Relaxed structures from a DFT study of these cases:
- an O vacancy with added F near the interface of orthorhombic Hf0.5Zr0.5O2(100) on amorphous SiO2
- an O vacancy near the interface of orthorhombic Hf0.5Zr0.5O2(100) on amorphous SiO2

They can include metastable forms and reference structures, such as a clean host or a free molecule. Learned potentials proposed many of the starting structures, and made any amorphous part.

A periodic cell (FHf25O174Si37Zr25, charge +1), relaxed in r2SCAN:
262
Lattice="11.3069 0 0 0.0483 11.343 0 0 0 25.8547" pbc="T T T"
O 9.713 7.997 0.02
O 11.228 10.272 0.041
O 6.75 1.086 0.143
O 2.882 6.014 0.088
O 4.96 7.665 0.223
O 7.282 8.849 0.245
O 9.321 1.902 0.281
O 0.383 6.805 0.289
O 4.89 4.142 0.384
O 2.483 10.954 0.372
Zr 9.124 4.133 0.949
Zr 2.415 1.853 0.984
Hf 1.114 5.007 0.996
Hf 3.603 9.357 1.113
Zr 11.322 8.617 1.207
Hf 5.921 2.792 1.344
Zr 4.658 5.862 1.284
Zr 6.854 10.713 1.257
Hf 10.474 0.618 1.427
Hf 8.239 7.408 1.402
O 8.813 10.745 1.727
O 4.261 1.611 1.775
O 10.934 3.704 1.825
O 6.607 6.202 1.846
O 1.9 8.458 1.865
O 7.691 3.332 2.423
O 5.338 10.093 2.397
O 0.947 1.091 2.46
O 2.028 3.407 2.458
O 3.162 5.587 2.598
O 8.905 5.619 2.579
O 9.922 7.936 2.561
O 6.494 1.036 2.731
O 4.186 7.911 2.666
O 11.049 10.244 2.688
O 0.695 6.151 2.915
O 5.284 4.061 2.983
O 7.498 8.677 2.967
O 3.03 10.72 3.006
O 9.795 1.629 3.099
Zr 4.623 0.524 3.629
Zr 0.258 2.857 3.632
Zr 2.442 7.339 3.628
Zr 7.07 5.123 3.652
Zr 9.282 9.705 3.728
Hf 7.959 1.822 4.019
Hf 3.435 4.089 4.005
Hf 10.307 6.315 4.022
Hf 5.672 8.595 3.972
Hf 1.272 10.89 3.986
O 3.506 1.998 4.446
O 10.34 4.251 4.513
O 5.832 6.537 4.464
O 1.255 8.8 4.485
O 8.097 11.109 4.518
O 0.518 1.285 5.032
O 5.077 10.344 5.03
O 7.303 3.563 5.056
O 2.77 5.816 5.098
O 9.579 8.1 5.061
O 1.688 3.561 5.234
O 8.48 5.837 5.222
O 6.184 1.303 5.325
O 3.951 8.088 5.264
O 10.731 10.388 5.272
O 4.692 4.255 5.707
O 0.206 6.53 5.708
O 6.973 8.816 5.679
O 2.495 11.088 5.706
O 9.179 2.02 5.753
Zr 2.319 1.809 6.294
Zr 9.113 4.088 6.31
Zr 4.587 6.348 6.289
Zr 0.084 8.637 6.281
Zr 6.862 10.9 6.297
Hf 10.375 0.637 6.619
Hf 8.132 7.43 6.603
Hf 3.664 9.685 6.622
Hf 5.863 2.886 6.666
Hf 1.371 5.137 6.661
O 6.441 6.231 7.107
O 1.937 8.566 7.129
O 4.148 1.739 7.187
O 10.959 3.98 7.167
O 8.692 10.832 7.169
O 0.839 1.131 7.602
O 9.903 7.956 7.647
O 7.63 3.437 7.723
O 3.151 5.663 7.687
O 5.417 10.238 7.67
O 11.047 10.221 7.833
O 2.002 3.396 7.946
O 8.791 5.691 7.851
O 4.289 7.985 7.87
O 6.539 1.161 7.978
O 0.759 6.269 8.343
O 7.52 8.563 8.339
O 9.774 1.756 8.423
O 5.241 3.958 8.422
O 3.074 10.82 8.378
Zr 6.947 5.226 8.927
Zr 2.515 7.432 8.891
Zr 9.227 9.743 8.896
Zr 4.758 0.646 8.979
Zr 0.188 2.888 8.964
Hf 10.221 6.427 9.194
Hf 1.229 10.829 9.154
Hf 5.705 8.711 9.304
Hf 7.94 1.932 9.358
Hf 3.431 4.043 9.364
O 5.696 6.617 9.688
O 1.213 8.767 9.655
O 10.328 4.363 9.841
O 3.536 1.973 10.003
O 8.287 11.277 9.973
O 0.636 1.216 10.119
O 9.615 8.16 10.244
O 2.727 5.827 10.265
O 5.154 10.469 10.281
O 7.309 3.707 10.417
O 8.419 5.982 10.41
O 10.72 10.385 10.372
O 6.194 1.462 10.637
O 1.604 3.542 10.645
O 3.895 8.218 10.557
O 11.324 6.554 11.035
O 7.027 8.953 10.96
O 9.171 2.207 11.147
O 4.669 4.311 11.057
O 2.255 10.837 11.124
Zr 2.18 1.554 11.536
Zr 9.049 4.28 11.512
Zr 4.452 6.417 11.466
Zr 0.15 8.678 11.462
Hf 10.008 0.418 11.678
Zr 6.753 10.971 11.705
Hf 8.254 7.562 11.843
Hf 1.222 5.25 11.876
Hf 5.904 3.05 12.118
O 6.391 6.396 12.164
O 1.86 8.25 12.302
Hf 3.38 9.546 12.328
O 0.272 1.472 12.625
O 10.85 3.973 12.579
O 8.484 11.114 12.608
O 3 5.806 12.845
O 9.899 8.197 12.896
O 3.476 0.934 12.974
O 8.785 5.82 13
O 10.999 10.335 12.959
O 6.093 1.273 13.148
O 5.202 10.382 13.136
O 7.448 3.819 13.23
O 4.623 7.757 13.201
O 1.881 3.264 13.288
Si 0.273 2.841 13.466
O 7.301 8.311 13.542
O 4.511 3.391 13.573
Si 6.115 7.255 13.583
Si 4.811 0.506 13.813
O 0.794 5.858 13.794
Si 10.357 9.287 14.036
Si 7.822 5.156 14.153
O 2.707 9.859 14.196
Si 2.279 6.112 14.341
Si 3.15 3.487 14.403
O 6.509 6.041 14.63
O 0.325 8.707 14.824
O 11.074 2.583 14.931
O 9.238 9.632 15.148
O 2.883 4.869 15.188
O 2.559 7.428 15.204
Si 1.889 8.907 15.203
O 4.77 0.695 15.434
O 2.823 2.318 15.48
O 8.718 4.939 15.47
O 0.343 0.235 16.195
Si 11.009 1.707 16.292
Si 4.075 1.842 16.386
O 9.512 7.324 16.358
O 4.969 3.211 16.525
O 9.431 1.564 16.618
Si 9.225 8.905 16.615
Si 9.408 5.75 16.703
O 1.81 9.482 16.733
O 10.792 4.984 17.07
O 7.42 3.161 17.225
Si 0.566 10.364 17.278
O 0.47 2.57 17.421
O 7.799 9.121 17.395
O 10.471 9.549 17.441
Si 5.974 3.668 17.713
Si 8.57 2.217 17.822
O 3.663 1.407 17.895
O 6.057 5.244 18.119
O 8.604 5.62 18.08
Si 11.001 3.786 18.16
O 7.816 1.063 18.659
O 9.601 3.137 18.688
O 0.974 11.033 18.724
Si 7.123 8.949 18.886
O 5.512 2.848 19.026
Si 7.315 5.856 18.987
O 5.509 9.112 19.169
Si 4.255 1.888 19.348
O 7.34 7.421 19.333
O 0.583 4.285 19.387
O 10.01 0.219 19.579
O 1.301 6.851 19.615
O 7.864 10.021 19.845
Si 8.426 0.175 19.867
O 0.572 9.32 19.898
O 4.771 0.59 20.136
O 3.116 8.702 20.319
Si 11.333 10.858 20.302
O 3.288 2.673 20.407
O 7.443 5.065 20.383
Si 1.128 5.414 20.36
Si 1.602 8.195 20.458
Si 4.721 8.816 20.572
O 2.584 5.092 20.943
O 0.982 0.474 21.143
O 5.057 4.404 21.223
O 8.097 0.907 21.252
O 5.225 7.47 21.324
Si 3.555 3.921 21.438
O 0.136 5.588 21.634
F 10.473 10.255 21.561
Si 4.709 0.195 21.709
Si 6.581 4.624 21.671
O 5.017 9.953 21.686
O 1.052 8.002 21.98
O 7.215 3.257 22.226
O 3.288 0.505 22.36
Si 7.296 1.661 22.401
O 5.82 1.018 22.543
Si 1.702 0.675 22.554
O 6.532 5.786 22.81
Si 0.427 6.702 22.774
Si 5.507 7.042 22.864
O 3.362 3.707 23.044
O 1.395 2.142 23.187
O 4.12 6.712 23.619
O 10.407 6.827 23.673
O 6.196 8.238 23.738
O 1.302 10.924 23.68
O 8.137 1.437 23.773
O 1.633 6.332 23.768
Si 2.506 2.877 24.141
Si 2.857 6.985 24.616
O 3.348 1.788 24.986
O 2.691 8.495 25.172
Si 5.898 8.688 25.244
Si 7.948 1.927 25.27
Si 10.214 6.465 25.256
Si 1.17 11.11 25.258
O 1.873 3.607 25.506
O 10.715 4.827 25.529
O 7.451 3.427 25.64
O 5.227 10.116 25.634
O 0.612 1.235 25.782
O 8.666 5.915 25.807

A periodic cell (FHf25O174Si37Zr25, charge +1), relaxed in r2SCAN:
262
Lattice="11.3069 0 0 0.0483 11.343 0 0 0 25.8547" pbc="T T T"
O 2.822 6.054 0.022
O 6.694 1.096 0.172
O 4.909 7.694 0.213
O 7.247 8.848 0.236
O 9.276 1.892 0.269
O 0.345 6.806 0.277
O 2.408 10.951 0.321
O 4.872 4.166 0.368
Zr 9.109 4.11 0.949
Zr 2.382 1.846 1.02
Hf 1.111 5.025 1.02
Hf 3.553 9.378 1.087
Zr 4.611 5.891 1.243
Zr 11.28 8.642 1.151
Hf 5.884 2.808 1.341
Zr 6.819 10.709 1.258
Hf 10.438 0.631 1.431
Hf 8.208 7.402 1.387
O 8.782 10.749 1.721
O 4.233 1.636 1.804
O 10.918 3.696 1.831
O 6.56 6.219 1.836
O 1.856 8.459 1.829
O 7.655 3.333 2.417
O 5.296 10.09 2.382
O 0.908 1.089 2.473
O 1.993 3.392 2.497
O 3.095 5.577 2.53
O 9.9 7.941 2.529
O 8.866 5.62 2.58
O 6.463 1.03 2.741
O 4.142 7.91 2.654
O 11.025 10.244 2.664
O 0.662 6.148 2.909
O 5.25 4.077 2.978
O 7.47 8.684 2.953
O 2.993 10.738 2.968
O 9.758 1.637 3.098
Zr 4.594 0.527 3.631
Zr 0.226 2.86 3.646
Zr 7.037 5.129 3.641
Zr 2.402 7.341 3.607
Zr 9.258 9.706 3.709
Hf 7.925 1.825 4.019
Hf 3.408 4.094 3.987
Hf 10.272 6.324 4.011
Hf 5.64 8.595 3.957
Hf 1.243 10.893 3.978
O 3.492 2.01 4.452
O 10.315 4.264 4.513
O 5.806 6.543 4.455
O 1.238 8.805 4.468
O 8.081 11.11 4.512
O 0.496 1.287 5.036
O 9.558 8.104 5.042
O 5.058 10.342 5.016
O 7.278 3.57 5.051
O 2.755 5.819 5.063
O 1.666 3.566 5.239
O 8.453 5.844 5.217
O 6.165 1.304 5.327
O 3.929 8.091 5.259
O 10.714 10.391 5.26
O 9.16 2.028 5.748
O 4.669 4.261 5.701
O 0.189 6.539 5.693
O 6.951 8.816 5.666
O 2.486 11.095 5.684
Zr 2.305 1.817 6.292
Zr 9.093 4.095 6.305
Zr 4.569 6.35 6.277
Zr 0.066 8.641 6.271
Zr 6.848 10.899 6.289
Hf 10.359 0.644 6.614
Hf 1.352 5.145 6.649
Hf 8.11 7.437 6.593
Hf 3.645 9.689 6.611
Hf 5.845 2.895 6.661
O 6.421 6.242 7.103
O 1.918 8.574 7.118
O 4.134 1.749 7.182
O 10.941 3.992 7.162
O 8.678 10.836 7.159
O 0.825 1.136 7.6
O 9.886 7.963 7.632
O 7.616 3.443 7.721
O 3.13 5.675 7.669
O 5.399 10.244 7.653
O 8.771 5.701 7.845
O 11.033 10.229 7.829
O 1.988 3.406 7.94
O 4.271 7.993 7.869
O 6.528 1.169 7.975
O 0.746 6.281 8.333
O 7.505 8.577 8.329
O 9.762 1.76 8.419
O 5.23 3.97 8.416
O 3.059 10.828 8.368
Zr 6.937 5.229 8.923
Zr 2.501 7.441 8.883
Zr 9.213 9.756 8.89
Zr 4.75 0.652 8.968
Zr 0.178 2.896 8.961
Hf 1.217 10.841 9.15
Hf 10.209 6.433 9.181
Hf 5.691 8.718 9.294
Hf 7.928 1.939 9.357
Hf 3.421 4.046 9.36
O 5.696 6.625 9.687
O 1.206 8.782 9.65
O 10.312 4.371 9.824
O 3.526 1.979 9.985
O 8.265 11.283 9.957
O 0.629 1.225 10.12
O 9.604 8.169 10.229
O 2.73 5.837 10.255
O 5.16 10.477 10.258
O 7.306 3.718 10.424
O 8.414 5.988 10.408
O 10.708 10.399 10.373
O 6.187 1.475 10.638
O 1.601 3.558 10.633
O 3.891 8.222 10.563
O 11.316 6.565 11.017
O 7.021 8.955 10.953
O 9.171 2.217 11.147
O 4.665 4.307 11.055
O 2.259 10.845 11.132
Zr 2.19 1.564 11.528
Zr 9.054 4.292 11.513
Zr 4.458 6.416 11.462
Zr 0.132 8.688 11.454
Hf 10.019 0.435 11.689
Zr 6.747 10.982 11.691
Hf 8.248 7.563 11.829
Hf 1.232 5.281 11.861
Hf 5.927 3.07 12.135
O 6.393 6.381 12.171
O 1.836 8.242 12.296
Hf 3.358 9.531 12.335
O 10.879 3.997 12.532
O 0.29 1.492 12.629
O 8.477 11.131 12.593
O 3.001 5.835 12.842
O 9.892 8.197 12.878
O 3.484 0.99 12.976
O 8.804 5.831 13.009
O 10.974 10.34 12.968
O 6.095 1.282 13.15
O 5.179 10.393 13.104
O 4.627 7.753 13.208
O 1.925 3.291 13.267
O 7.482 3.83 13.259
Si 0.311 2.885 13.431
O 7.287 8.326 13.517
O 4.561 3.452 13.589
Si 6.119 7.247 13.585
Si 4.807 0.51 13.801
O 0.795 5.868 13.787
Si 10.327 9.279 14.035
Si 7.865 5.172 14.184
O 2.68 9.866 14.193
Si 2.274 6.142 14.342
Si 3.187 3.53 14.394
O 6.546 6.061 14.645
O 0.295 8.721 14.836
O 11.118 2.69 14.9
O 9.162 9.555 15.118
O 2.901 4.905 15.183
O 2.53 7.458 15.213
Si 1.858 8.939 15.225
O 4.763 0.648 15.424
O 2.902 2.37 15.483
O 8.756 4.992 15.518
O 0.477 0.292 16.057
Si 11.163 1.762 16.224
Si 4.125 1.82 16.384
O 9.561 7.354 16.514
O 9.609 1.571 16.608
O 5.142 3.087 16.572
Si 9.203 8.943 16.641
O 1.769 9.524 16.749
Si 9.475 5.759 16.777
O 10.876 5.007 17.114
Si 0.55 10.483 17.237
O 0.648 2.63 17.328
O 10.386 9.791 17.35
O 7.573 2.925 17.425
O 7.779 9.123 17.442
Si 6.116 3.464 17.812
O 3.65 1.401 17.881
Si 8.835 2.08 17.924
O 8.684 5.517 18.148
Si 11.179 3.783 18.158
O 6.161 5.038 18.207
O 0.844 11.279 18.627
O 9.84 3.055 18.747
O 8.394 0.783 18.759
Si 7.095 8.864 18.916
Si 7.386 5.743 19.042
O 5.621 2.606 19.09
F 0.422 8.62 19.119
O 5.483 9.035 19.188
O 7.304 7.318 19.287
Si 4.259 1.78 19.353
O 0.789 4.21 19.387
O 1.501 6.699 19.79
O 7.816 9.867 19.961
O 4.62 0.408 20.096
Si 8.66 11.235 20.084
O 3.083 8.418 20.196
Si 0.469 11.095 20.194
O 10.196 10.845 20.333
O 3.375 2.621 20.439
Si 1.408 8.296 20.37
O 7.552 5.029 20.48
Si 1.2 5.283 20.489
Si 4.64 8.688 20.547
O 1.41 9.944 20.833
O 5.113 4.402 21.136
O 0.802 1.002 21.16
O 2.577 4.936 21.218
O 8.099 0.799 21.304
O 5.25 7.395 21.321
Si 3.673 3.828 21.509
Si 4.573 0.086 21.684
Si 6.606 4.571 21.703
O 0.092 5.409 21.666
O 4.775 9.829 21.702
O 0.552 7.947 21.758
O 7.141 3.151 22.239
O 3.186 0.535 22.334
Si 7.226 1.551 22.4
Si 1.629 0.881 22.545
O 5.756 0.876 22.462
Si 0.264 6.659 22.693
O 6.496 5.714 22.863
Si 5.488 6.99 22.873
O 3.659 3.589 23.133
O 1.48 2.328 23.263
O 4.079 6.702 23.604
O 1.138 11.109 23.621
O 1.549 6.484 23.656
O 10.28 6.718 23.653
O 6.174 8.201 23.736
O 8.031 1.347 23.798
Si 2.66 2.908 24.223
Si 2.781 7.022 24.544
O 3.385 1.738 25.058
O 2.654 8.528 25.132
Si 10.18 6.428 25.249
Si 5.864 8.695 25.227
Si 1.092 11.18 25.217
Si 7.891 1.914 25.273
O 10.708 4.806 25.545
O 7.42 3.423 25.627
O 1.977 3.627 25.577
O 5.2 10.129 25.61
O 0.57 1.29 25.807
O 8.643 5.888 25.826
O 9.676 7.983 25.838
O 11.162 10.313 25.848

A periodic cell (FHf25O174Si37Zr25, charge +1), relaxed in r2SCAN:
262
Lattice="11.3069 0 0 0.0483 11.343 0 0 0 25.8547" pbc="T T T"
O 9.689 7.985 0.018
O 11.189 10.27 0.048
O 2.861 6 0.129
O 6.725 1.071 0.156
O 9.298 1.877 0.275
O 0.344 6.779 0.317
O 4.933 7.662 0.255
O 7.261 8.839 0.27
O 4.87 4.127 0.399
O 2.453 10.931 0.353
Zr 2.406 1.843 0.974
Zr 9.104 4.111 0.951
Hf 1.084 4.975 0.973
Hf 3.582 9.346 1.123
Zr 11.303 8.607 1.202
Zr 4.646 5.849 1.299
Zr 6.84 10.703 1.269
Hf 10.459 0.613 1.437
Hf 5.907 2.779 1.353
Hf 8.229 7.396 1.413
O 8.799 10.737 1.742
O 4.247 1.593 1.775
O 10.915 3.678 1.826
O 6.595 6.192 1.857
O 1.878 8.446 1.872
O 7.684 3.319 2.428
O 2.023 3.409 2.445
O 5.329 10.084 2.409
O 0.939 1.086 2.465
O 3.188 5.586 2.643
O 8.896 5.607 2.589
O 9.917 7.926 2.567
O 6.481 1.028 2.744
O 4.164 7.919 2.688
O 11.04 10.236 2.694
O 0.697 6.125 2.931
O 5.285 4.038 2.997
O 7.493 8.663 2.985
O 3.016 10.713 3.002
O 9.787 1.619 3.111
Zr 4.61 0.514 3.632
Zr 0.258 2.853 3.632
Zr 2.427 7.327 3.638
Zr 7.063 5.116 3.659
Zr 9.275 9.697 3.735
Hf 7.951 1.815 4.027
Hf 3.433 4.083 4.019
Hf 10.306 6.304 4.025
Hf 5.662 8.588 3.982
Hf 1.262 10.886 3.99
O 3.497 1.99 4.45
O 10.334 4.242 4.516
O 5.826 6.53 4.474
O 1.251 8.798 4.496
O 8.091 11.101 4.526
O 0.514 1.284 5.04
O 5.07 10.34 5.038
O 7.3 3.558 5.064
O 2.764 5.814 5.123
O 9.577 8.096 5.069
O 1.684 3.559 5.236
O 8.476 5.834 5.23
O 6.182 1.298 5.335
O 3.951 8.083 5.286
O 10.727 10.386 5.283
O 4.689 4.252 5.716
O 0.199 6.527 5.718
O 6.968 8.813 5.695
O 2.49 11.085 5.711
O 9.174 2.015 5.762
Zr 2.317 1.808 6.299
Zr 9.114 4.085 6.313
Zr 4.585 6.345 6.3
Zr 0.081 8.636 6.288
Zr 6.861 10.897 6.304
Hf 10.376 0.639 6.627
Hf 8.135 7.429 6.607
Hf 3.659 9.686 6.629
Hf 5.865 2.882 6.672
Hf 1.375 5.138 6.666
O 6.44 6.239 7.118
O 1.933 8.566 7.139
O 4.148 1.735 7.191
O 10.962 3.978 7.167
O 8.692 10.834 7.176
O 0.84 1.135 7.617
O 7.634 3.436 7.726
O 3.154 5.666 7.707
O 9.903 7.961 7.657
O 5.414 10.24 7.676
O 2.008 3.401 7.944
O 8.791 5.696 7.854
O 4.285 7.99 7.89
O 11.046 10.229 7.853
O 6.538 1.165 7.988
O 9.777 1.753 8.433
O 5.246 3.964 8.424
O 0.764 6.273 8.352
O 7.525 8.574 8.356
O 3.07 10.822 8.39
Zr 6.952 5.222 8.927
Zr 2.508 7.448 8.902
Zr 9.228 9.761 8.909
Zr 4.758 0.649 8.984
Zr 0.192 2.898 8.969
Hf 10.225 6.434 9.192
Hf 1.226 10.847 9.172
Hf 5.706 8.716 9.304
Hf 7.946 1.928 9.366
Hf 3.433 4.062 9.362
O 5.716 6.624 9.701
O 1.214 8.787 9.675
O 10.315 4.369 9.818
O 3.543 1.988 9.998
O 8.262 11.271 9.97
O 0.633 1.235 10.144
O 2.748 5.849 10.279
O 9.616 8.173 10.254
O 5.16 10.468 10.285
O 7.318 3.705 10.415
O 8.426 5.987 10.414
O 10.72 10.406 10.411
O 6.193 1.464 10.649
O 1.619 3.573 10.631
O 3.907 8.22 10.573
O 11.328 6.576 11.03
O 7.031 8.952 10.986
O 4.683 4.324 11.061
O 2.267 10.863 11.137
O 9.182 2.207 11.164
Zr 2.198 1.586 11.536
Zr 9.058 4.285 11.51
Zr 4.487 6.422 11.479
Zr 0.142 8.692 11.489
Hf 10.042 0.437 11.737
Zr 6.76 10.984 11.714
Hf 8.278 7.558 11.831
Hf 1.263 5.303 11.869
Hf 5.912 3.052 12.127
O 6.427 6.438 12.185
O 1.859 8.254 12.299
Hf 3.392 9.547 12.296
O 10.903 4.025 12.49
O 8.485 11.142 12.619
O 0.297 1.509 12.673
O 3.037 5.851 12.863
O 9.896 8.187 12.915
O 3.502 1.007 12.967
O 8.809 5.824 13.011
O 10.959 10.33 13.028
O 5.185 10.401 13.111
O 6.105 1.28 13.171
O 7.453 3.839 13.213
O 4.652 7.781 13.219
O 1.931 3.319 13.262
Si 0.314 2.931 13.425
O 7.31 8.392 13.539
O 4.559 3.45 13.593
Si 6.144 7.293 13.606
Si 4.808 0.514 13.811
O 0.825 5.887 13.791
Si 10.33 9.243 14.097
Si 7.843 5.157 14.161
O 2.705 9.882 14.151
Si 3.188 3.535 14.404
Si 2.301 6.154 14.356
O 6.562 6.091 14.645
O 0.338 8.693 14.836
O 11.071 2.839 14.886
O 2.911 4.909 15.199
O 2.573 7.475 15.224
Si 1.899 8.954 15.187
O 9.187 9.513 15.236
O 4.735 0.648 15.431
O 2.862 2.361 15.47
O 8.705 4.854 15.478
O 0.518 0.456 15.9
Si 11.129 1.883 16.186
O 9.426 7.273 16.211
Si 4.08 1.814 16.386
O 5.061 3.109 16.547
O 9.586 1.619 16.58
Si 9.38 5.733 16.688
O 1.815 9.644 16.674
Si 9.224 8.774 16.906
O 10.795 5.044 17.077
O 10.434 9.951 17.079
Si 0.609 10.651 17.058
O 0.601 2.712 17.326
O 7.505 3.025 17.337
O 7.653 9.144 17.363
Si 6.042 3.52 17.769
O 3.623 1.387 17.886
Si 8.743 2.152 17.852
Si 11.093 3.85 18.143
O 8.57 5.58 18.058
O 6.054 5.093 18.16
F 9.672 8.24 18.416
O 0.734 0.088 18.465
O 8.165 0.89 18.655
O 9.754 3.1 18.709
Si 7.016 8.907 18.859
Si 7.29 5.797 18.982
O 5.562 2.669 19.059
O 5.409 9.091 19.196
O 7.173 7.358 19.265
Si 4.221 1.82 19.355
O 0.678 4.343 19.363
O 1.323 6.908 19.689
O 0.645 9.4 19.932
O 7.744 9.937 19.882
Si 0.311 10.956 19.948
Si 8.444 0.012 19.976
O 4.632 0.492 20.151
O 10.061 11.157 20.163
O 3.282 2.661 20.397
O 7.472 5.06 20.407
Si 1.18 5.455 20.381
O 3.093 8.736 20.505
Si 1.552 8.256 20.554
Si 4.701 8.806 20.64
O 2.641 5.11 20.947
O 1.011 0.427 21.116
O 7.954 0.864 21.239
O 5.092 4.343 21.211
Si 3.575 3.907 21.427
O 5.219 7.447 21.365
Si 4.679 0.155 21.738
Si 6.6 4.609 21.684
O 0.179 5.551 21.656
O 5.095 9.938 21.745
O 0.975 8.011 22.061
O 7.25 3.254 22.255
O 3.261 0.402 22.425
Si 7.236 1.657 22.409
O 5.728 1.09 22.537
Si 1.684 0.635 22.553
O 6.515 5.752 22.838
Si 0.42 6.671 22.801
Si 5.494 7.01 22.895
O 3.366 3.677 23.03
O 1.392 2.112 23.163
O 4.108 6.678 23.66
O 10.381 6.782 23.684
O 1.2 10.912 23.67
O 8.08 1.385 23.775
O 1.606 6.269 23.814
O 6.191 8.197 23.775
Si 2.498 2.856 24.121
Si 2.828 6.945 24.634
O 3.331 1.77 24.98
O 2.655 8.461 25.187
Si 7.921 1.903 25.268
Si 10.188 6.443 25.265
Si 5.878 8.672 25.267
Si 1.129 11.102 25.256
O 1.856 3.59 25.483
O 10.689 4.799 25.53
O 7.432 3.406 25.64
O 5.205 10.103 25.643
O 0.592 1.23 25.787
O 8.646 5.897 25.824
